Relaxed structures: Zn0.25Cd0.75Se/MgSe0.5Te0.5 on Zn0.25Cd0.75Se(001)

Each layer is strained to the substrate's lattice, and an alloy is one quasirandom cell.

Bulk MgSe0.5Te0.5, strained in its (001) plane (16 Mg, 8 Se and 8 Te atoms), relaxed in r2SCAN+rVV10:
32
Lattice="8.4825 0 0 0 8.4825 0 0 0 12.8646" pbc="T T T"
Mg 8.355 4.108 0.816
Mg 8.481 0.125 0.933
Mg 4.367 4.24 0.961
Mg 4.243 0.013 1.079
Se 2.075 0.045 2.48
Se 6.409 0.041 2.479
Te 2.075 4.204 2.483
Se 6.41 4.198 2.497
Mg 6.477 6.367 3.895
Mg 6.371 2.112 4.021
Mg 1.999 6.484 4.022
Mg 2.118 2.004 4.141
Se 4.284 2.072 5.545
Se 8.444 2.075 5.559
Te 4.28 6.412 5.561
Se 8.436 6.403 5.559
Mg 8.469 4.238 6.962
Mg 8.362 0.001 7.097
Mg 4.242 4.115 7.078
Mg 4.375 0.133 7.232
Te 2.087 0.039 8.767
Se 6.411 0.041 8.782
Te 2.078 4.2 8.763
Te 6.394 4.199 8.776
Mg 6.361 6.475 10.329
Mg 6.477 2.004 10.454
Mg 2.12 6.36 10.455
Mg 2.005 2.12 10.574
Te 4.28 2.086 12.129
Se 8.442 2.077 12.123
Te 4.282 6.404 12.142
Te 8.44 6.393 12.139

A superlattice of the two layers (17 Cd, 24 Mg, 38 Se, 10 Te and 7 Zn atoms), relaxed in r2SCAN:
96
Lattice="8.4825 0 0 0 8.4825 0 0 0 37.2397" pbc="T T T"
Cd 0.058 4.245 0.601
Zn 0.035 0.005 0.665
Cd 4.207 0.052 0.735
Cd 4.17 4.169 0.682
Se 6.376 4.24 2.128
Se 6.492 8.479 2.079
Se 1.998 0.002 2.243
Se 2.092 4.231 2.329
Zn 2.082 2.099 3.641
Zn 2.094 6.375 3.642
Cd 6.394 2.106 3.66
Cd 6.375 6.372 3.681
Se 0.118 2.12 5.118
Se 4.122 2.108 5.05
Se 0.126 6.356 5.134
Se 4.108 6.363 5.095
Cd 0.064 0.009 6.704
Cd 4.177 0.016 6.679
Cd 0.059 4.226 6.716
Cd 4.17 4.212 6.688
Se 6.359 4.241 8.224
Se 6.359 8.479 8.194
Se 2.126 0.106 8.359
Se 2.112 4.119 8.387
Zn 2.106 2.095 9.818
Cd 6.395 2.102 9.815
Cd 2.107 6.366 9.806
Cd 6.402 6.377 9.812
Se 4.127 2.123 11.23
Se 0.133 2.012 11.33
Se 4.244 6.351 11.341
Se 0.027 6.467 11.44
Zn 0.086 0.026 12.846
Cd 4.156 0.028 12.855
Cd 0.075 4.208 12.855
Cd 4.157 4.205 12.873
Se 6.475 0.033 14.164
Se 6.36 4.228 14.324
Se 2.012 0.005 14.446
Se 2.112 4.242 14.566
Cd 6.362 2.069 15.833
Cd 6.381 6.43 15.785
Zn 2.098 2.096 15.854
Zn 2.094 6.392 15.867
Se 0.091 2.095 17.303
Se 4.132 2.077 17.288
Se 0.083 6.398 17.317
Se 4.152 6.413 17.271
Mg 4.289 4.249 18.688
Mg 8.427 4.233 18.71
Mg 0.035 0.022 18.818
Mg 4.195 8.481 18.828
Se 6.359 4.222 20.242
Se 6.366 0.023 20.252
Se 2.104 0.028 20.351
Te 2.117 4.226 20.383
Mg 6.448 6.365 21.706
Mg 6.36 2.119 21.793
Mg 2.018 6.498 21.918
Mg 2.116 1.995 22.002
Se 4.3 2.075 23.386
Se 8.416 2.079 23.384
Te 4.301 6.412 23.443
Se 8.409 6.409 23.394
Mg 8.459 4.242 24.813
Mg 4.251 4.106 24.947
Mg 8.351 0.007 24.951
Mg 4.368 0.144 25.092
Te 2.078 0.046 26.633
Se 6.405 0.048 26.646
Te 2.074 4.199 26.619
Te 6.399 4.201 26.649
Mg 6.354 6.485 28.195
Mg 6.482 2.002 28.327
Mg 2.129 6.357 28.321
Mg 2.003 2.128 28.453
Te 4.286 2.098 30.016
Se 8.438 2.083 30
Te 4.286 6.393 30.029
Te 8.439 6.398 30.001
Mg 8.334 4.12 31.556
Mg 8.477 0.122 31.671
Mg 4.383 4.239 31.745
Mg 4.26 0.012 31.823
Se 6.423 0.045 33.25
Se 2.076 0.054 33.204
Te 2.049 4.2 33.224
Se 6.433 4.195 33.302
Mg 6.538 6.387 34.696
Mg 1.957 6.495 34.737
Mg 6.407 2.089 34.847
Mg 2.103 1.998 34.89
Te 4.247 6.373 36.226
Se 4.254 2.092 36.275
Se 0.016 1.989 36.401
Se 0.007 6.499 36.391
